Relaxed structures from a DFT study of these cases:
- Mg on Rh's site in RhAl (Pm-3m)
- Mg on Al's site in RhAl (Pm-3m)

They can include metastable forms and reference structures, such as a clean host or a free molecule. Learned potentials proposed many of the starting structures, and made any amorphous part.

A periodic cell (Al108MgRh107), relaxed in r2SCAN:
216
Lattice="8.9369 8.9369 8.9369 -8.9369 8.9369 -8.9369 -8.9369 8.9369 8.9369" pbc="T T T"
Al -7.401 7.401 -7.401
Rh -8.937 8.937 -5.98
Rh -5.946 5.946 -5.946
Rh -5.95 8.937 -5.95
Al -4.468 4.468 -4.468
Al -4.466 7.448 -4.466
Al -7.453 7.453 -4.465
Al -10.42 10.42 -4.465
Al -7.453 10.42 -4.465
Al -4.466 10.425 -4.466
Rh -2.991 2.991 -2.991
Rh -5.958 5.958 -2.977
Rh -2.979 5.96 -2.979
Rh -8.937 8.937 -2.965
Rh -5.958 8.937 -2.976
Rh -2.978 8.937 -2.978
Rh -11.915 11.915 -2.977
Rh -8.937 11.916 -2.976
Rh -5.958 11.915 -2.977
Rh -2.979 11.914 -2.979
Al -1.536 1.536 -1.536
Al -4.471 4.471 -1.489
Al -1.483 4.472 -1.483
Al -7.448 7.448 -1.487
Al -4.468 7.448 -1.489
Al -1.489 7.45 -1.489
Al -10.426 10.426 -1.487
Al -7.448 10.426 -1.487
Al -4.468 10.426 -1.489
Al -1.489 10.424 -1.489
Al -13.403 13.403 -1.489
Al -10.426 13.405 -1.489
Al -7.448 13.405 -1.489
Al -4.471 13.403 -1.489
Al -1.483 13.402 -1.483
Mg 0 0 0
Rh -2.987 2.987 0
Rh 0 2.957 0
Rh -5.958 5.958 0
Rh -2.979 5.961 0
Rh 0 5.972 0
Rh -8.937 8.937 0
Rh -5.957 8.937 0
Rh -2.98 8.937 0
Rh 0 8.937 0
Rh -11.915 11.915 0
Rh -8.937 11.917 0
Rh -5.958 11.915 0
Rh -2.979 11.913 0
Rh 0 11.902 0
Rh -14.887 14.887 0
Rh -11.913 14.895 0
Rh -8.937 14.894 0
Rh -5.961 14.895 0
Rh -2.987 14.887 0
Rh 0 14.917 0
Al -1.536 1.536 1.536
Al 1.536 1.536 1.536
Al -4.471 4.471 1.489
Al -1.483 4.472 1.483
Al 1.483 4.472 1.483
Al -7.448 7.448 1.487
Al -4.468 7.448 1.489
Al -1.489 7.45 1.489
Al 1.489 7.45 1.489
Al -10.426 10.426 1.487
Al -7.448 10.426 1.487
Al -4.468 10.426 1.489
Al -1.489 10.424 1.489
Al 1.489 10.424 1.489
Al -13.403 13.403 1.489
Al -10.426 13.405 1.489
Al -7.448 13.405 1.489
Al -4.471 13.403 1.489
Al -1.483 13.402 1.483
Al 1.483 13.402 1.483
Al -1.536 16.338 1.536
Al -13.402 16.39 1.483
Al -10.424 16.385 1.489
Al -7.45 16.385 1.489
Al -4.472 16.39 1.483
Rh -2.991 2.991 2.991
Rh 0 2.987 2.987
Rh 2.991 2.991 2.991
Rh -5.958 5.958 2.977
Rh -2.979 5.96 2.979
Rh 0 5.961 2.979
Rh 2.979 5.96 2.979
Rh -8.937 8.937 2.965
Rh -5.958 8.937 2.976
Rh -2.978 8.937 2.978
Rh 0 8.937 2.98
Rh 2.978 8.937 2.978
Rh -11.915 11.915 2.977
Rh -8.937 11.916 2.976
Rh -5.958 11.915 2.977
Rh -2.979 11.914 2.979
Rh 0 11.913 2.979
Rh 2.979 11.914 2.979
Rh -11.914 14.895 2.979
Rh -8.937 14.895 2.978
Rh -5.96 14.895 2.979
Rh -2.991 14.883 2.991
Rh 0 14.887 2.987
Rh -11.913 17.874 2.979
Rh -8.937 17.874 2.98
Rh -5.961 17.874 2.979
Rh -2.987 17.874 2.987
Al -4.468 4.468 4.468
Al -1.489 4.471 4.471
Al 1.489 4.471 4.471
Al 4.468 4.468 4.468
Al -4.466 7.448 4.466
Al -1.489 7.448 4.468
Al 1.489 7.448 4.468
Al 4.466 7.448 4.466
Al -7.453 7.453 4.465
Al -10.42 10.42 4.465
Al -7.453 10.42 4.465
Al -4.466 10.425 4.466
Al -1.489 10.426 4.468
Al 1.489 10.426 4.468
Al 4.466 10.425 4.466
Al -10.425 13.408 4.466
Al -7.448 13.408 4.466
Al -4.468 13.405 4.468
Al -1.489 13.403 4.471
Al 1.489 13.403 4.471
Al -10.426 16.385 4.468
Al -7.448 16.385 4.468
Al -4.471 16.385 4.471
Al -1.483 16.39 4.472
Al -10.426 19.363 4.468
Al -7.448 19.363 4.468
Al -4.471 19.362 4.471
Rh -5.946 5.946 5.946
Rh 5.946 5.946 5.946
Rh -5.95 8.937 5.95
Rh 5.95 8.937 5.95
Rh -8.937 11.924 5.95
Rh -5.946 11.928 5.946
Rh -2.977 5.958 5.958
Rh 0 5.958 5.958
Rh 2.977 5.958 5.958
Rh -8.937 8.937 5.98
Rh -2.976 8.937 5.958
Rh 0 8.937 5.957
Rh 2.976 8.937 5.958
Rh -2.977 11.915 5.958
Rh 0 11.915 5.958
Rh 2.977 11.915 5.958
Rh -8.937 14.897 5.958
Rh -5.958 14.897 5.958
Rh -2.979 14.895 5.96
Rh 0 14.895 5.961
Rh -8.937 17.874 5.957
Rh -5.958 17.874 5.958
Rh -2.979 17.874 5.961
Rh -8.937 20.85 5.958
Rh -5.958 20.851 5.958
Al -7.401 7.401 7.401
Al -1.487 7.448 7.448
Al 1.487 7.448 7.448
Al 7.401 7.401 7.401
Al -1.487 10.426 7.448
Al 1.487 10.426 7.448
Al -7.401 10.473 7.401
Al -4.466 13.408 7.448
Al -1.489 13.405 7.448
Al 1.489 13.405 7.448
Al -7.448 16.387 7.448
Al -4.468 16.385 7.448
Al -1.489 16.385 7.45
Al -7.448 19.361 7.448
Al -4.468 19.363 7.448
Al -4.465 7.453 7.453
Al 4.465 7.453 7.453
Al -4.465 10.42 7.453
Al 4.465 10.42 7.453
Al -7.453 13.409 7.453
Al -7.453 22.339 7.453
Rh -5.98 8.937 8.937
Rh -2.965 8.937 8.937
Rh 0 8.937 8.937
Rh 2.965 8.937 8.937
Rh 5.98 8.937 8.937
Rh -5.95 11.924 8.937
Rh -2.976 11.916 8.937
Rh 0 11.917 8.937
Rh 2.976 11.916 8.937
Rh -5.958 14.897 8.937
Rh -2.978 14.895 8.937
Rh 0 14.894 8.937
Rh -5.957 17.874 8.937
Rh -2.98 17.874 8.937
Rh -5.958 20.85 8.937
Al -4.465 10.42 10.42
Al -1.487 10.426 10.426
Al 1.487 10.426 10.426
Al 4.465 10.42 10.42
Al -4.466 13.408 10.425
Al -1.489 13.405 10.426
Al 1.489 13.405 10.426
Al -4.468 16.385 10.426
Al -1.489 16.385 10.424
Al -4.468 19.363 10.426
Rh -2.977 11.915 11.915
Rh 0 11.915 11.915
Rh 2.977 11.915 11.915
Rh -2.979 14.895 11.914
Rh 0 14.895 11.913
Rh -2.979 17.874 11.913
Al -1.489 13.403 13.403
Al 1.489 13.403 13.403
Al -1.483 16.39 13.402
Rh 0 14.887 14.887

A periodic cell (Al107MgRh108), relaxed in r2SCAN:
216
Lattice="8.9369 8.9369 8.9369 -8.9369 8.9369 -8.9369 -8.9369 8.9369 8.9369" pbc="T T T"
Al -7.447 7.459 -7.447
Rh -5.931 8.91 -5.931
Al -4.469 4.468 -4.469
Al -7.447 7.447 -4.468
Al -4.466 7.445 -4.466
Al -10.427 10.426 -4.468
Al -7.447 10.426 -4.48
Al -4.468 10.426 -4.468
Rh -2.98 2.979 -2.98
Rh -5.958 5.957 -2.978
Rh -2.979 5.958 -2.979
Rh -8.937 8.937 -2.97
Rh -5.958 8.937 -2.97
Rh -2.978 8.937 -2.978
Rh -11.917 11.916 -2.978
Rh -8.937 11.916 -2.97
Rh -5.958 11.916 -2.97
Rh -2.978 11.916 -2.978
Al -1.49 1.489 -1.49
Al -4.469 4.468 -1.489
Al -1.492 4.471 -1.492
Al -7.447 7.448 -1.488
Al -4.469 7.448 -1.489
Al -1.489 7.448 -1.489
Al -10.426 10.426 -1.488
Al -7.447 10.426 -1.488
Al -4.469 10.426 -1.488
Al -1.489 10.426 -1.489
Al -13.406 13.405 -1.489
Al -10.426 13.405 -1.489
Al -7.447 13.405 -1.488
Al -4.469 13.405 -1.489
Al -1.489 13.405 -1.489
Rh -0.027 3.006 -0.027
Rh -5.958 5.958 0
Rh -2.98 5.959 0
Rh 0 5.966 0
Rh -8.937 8.937 0.002
Rh -5.958 8.937 0.002
Rh -2.979 8.937 0
Rh 0 8.939 0
Rh -11.916 11.915 0
Rh -8.937 11.916 0.002
Rh -5.958 11.916 0.002
Rh -2.979 11.915 0
Rh 0 11.913 0
Rh -11.915 14.894 0
Rh -8.937 14.895 0
Rh -5.958 14.895 0
Rh -2.98 14.894 0
Rh 0 14.886 0
Al -1.478 1.489 1.489
Mg 1.489 1.489 1.489
Al -4.469 4.468 1.489
Al -1.49 4.469 1.489
Al 1.489 4.457 1.489
Al -7.447 7.447 1.489
Al -4.468 7.447 1.489
Al -1.489 7.448 1.489
Al 1.489 7.448 1.489
Al -10.427 10.426 1.489
Al -7.447 10.426 1.489
Al -4.468 10.426 1.489
Al -1.49 10.426 1.489
Al 1.489 10.426 1.489
Al -13.406 13.404 1.489
Al -10.426 13.405 1.489
Al -7.447 13.406 1.489
Al -4.468 13.405 1.489
Al -1.489 13.404 1.489
Al 1.489 13.404 1.489
Al -13.405 16.384 1.489
Al -10.425 16.385 1.489
Al -7.447 16.384 1.489
Al -4.469 16.385 1.489
Al -1.49 16.384 1.489
Rh -0.027 3.006 3.006
Rh 3.006 3.006 3.006
Rh -5.958 5.958 2.979
Rh -2.98 5.959 2.979
Rh 0 5.966 2.979
Rh 2.979 5.966 2.979
Rh -8.937 8.937 2.977
Rh -5.958 8.937 2.977
Rh -2.979 8.937 2.979
Rh 0 8.939 2.979
Rh 2.979 8.939 2.979
Rh -11.916 11.915 2.979
Rh -8.937 11.916 2.977
Rh -5.958 11.916 2.977
Rh -2.979 11.915 2.979
Rh 0 11.913 2.979
Rh 2.979 11.913 2.979
Rh -11.915 14.894 2.979
Rh -8.937 14.895 2.979
Rh -5.958 14.895 2.979
Rh -2.98 14.894 2.979
Rh 0 14.886 2.979
Rh 2.979 14.886 2.979
Rh -0.027 17.847 3.006
Rh -11.907 17.874 2.979
Rh -8.934 17.874 2.979
Rh -5.96 17.874 2.979
Rh -2.987 17.874 2.979
Al -4.469 4.468 4.468
Al -1.492 4.471 4.471
Al 1.489 4.469 4.469
Al 4.471 4.471 4.471
Al -7.447 7.448 4.467
Al -4.469 7.448 4.468
Al -1.489 7.448 4.468
Al 1.489 7.448 4.468
Al 4.468 7.448 4.468
Al -10.426 10.426 4.467
Al -7.447 10.426 4.467
Al -4.469 10.426 4.467
Al -1.489 10.426 4.468
Al 1.489 10.426 4.469
Al 4.468 10.426 4.468
Al -10.426 13.405 4.468
Al -7.447 13.405 4.467
Al -4.469 13.405 4.468
Al -1.489 13.405 4.468
Al 1.489 13.404 4.468
Al -10.426 16.385 4.468
Al -7.447 16.384 4.468
Al -4.469 16.385 4.468
Al -1.492 16.382 4.471
Al -10.425 19.363 4.468
Al -7.447 19.363 4.469
Al -4.469 19.363 4.468
Rh -8.937 8.937 5.949
Rh -5.958 8.937 5.949
Rh -8.937 11.916 5.949
Rh -5.958 11.916 5.949
Rh -5.958 5.957 5.957
Rh -2.979 5.958 5.958
Rh 0 5.959 5.959
Rh 2.979 5.959 5.959
Rh 5.958 5.958 5.958
Rh -2.978 8.937 5.957
Rh 0 8.937 5.958
Rh 2.979 8.937 5.958
Rh 5.957 8.937 5.957
Rh -2.978 11.916 5.957
Rh 0 11.915 5.958
Rh 2.979 11.915 5.958
Rh -8.937 14.896 5.957
Rh -5.958 14.896 5.957
Rh -2.979 14.895 5.958
Rh 0 14.894 5.959
Rh -8.937 17.874 5.958
Rh -5.958 17.874 5.958
Rh -2.98 17.874 5.959
Rh -8.937 20.852 5.958
Rh -5.958 20.852 5.958
Al -7.447 7.447 7.447
Al -4.466 7.445 7.445
Al -1.489 7.448 7.448
Al 1.489 7.447 7.447
Al 4.468 7.448 7.448
Al 7.445 7.445 7.445
Al -4.468 10.426 7.447
Al -1.488 10.426 7.448
Al 1.489 10.426 7.447
Al 4.467 10.426 7.448
Al -7.447 13.406 7.447
Al -4.466 13.408 7.445
Al -1.489 13.405 7.448
Al 1.489 13.405 7.447
Al -7.447 16.385 7.448
Al -4.469 16.385 7.448
Al -1.489 16.385 7.448
Al -7.447 19.363 7.447
Al -4.468 19.363 7.447
Al -7.447 22.341 7.448
Al -7.447 10.426 7.459
Rh -5.931 8.91 8.91
Rh -2.97 8.937 8.937
Rh 0.002 8.937 8.937
Rh 2.977 8.937 8.937
Rh 5.949 8.937 8.937
Rh 8.91 8.91 8.91
Rh -5.931 11.943 8.91
Rh -2.97 11.916 8.937
Rh 0.002 11.916 8.937
Rh 2.977 11.916 8.937
Rh 5.949 11.916 8.937
Rh -5.958 14.903 8.937
Rh -2.978 14.896 8.937
Rh 0 14.895 8.937
Rh -5.958 17.876 8.937
Rh -2.979 17.874 8.937
Rh -5.958 20.85 8.937
Rh -5.958 23.823 8.937
Al -4.48 10.426 10.426
Al -1.488 10.426 10.426
Al 1.489 10.426 10.426
Al 4.467 10.426 10.426
Al -4.468 13.406 10.426
Al -1.488 13.405 10.426
Al 1.489 13.406 10.426
Al -4.469 16.385 10.426
Al -1.489 16.384 10.426
Al -4.468 19.363 10.426
Rh -2.97 11.916 11.916
Rh 0.002 11.916 11.916
Rh 2.977 11.916 11.916
Rh 5.949 11.916 11.916
Rh -2.978 14.896 11.916
Rh 0 14.895 11.915
Rh -2.979 17.874 11.915
Al -1.489 13.405 13.405
Al 1.489 13.405 13.405
Al -1.489 16.385 13.405
Rh 0 14.894 14.894
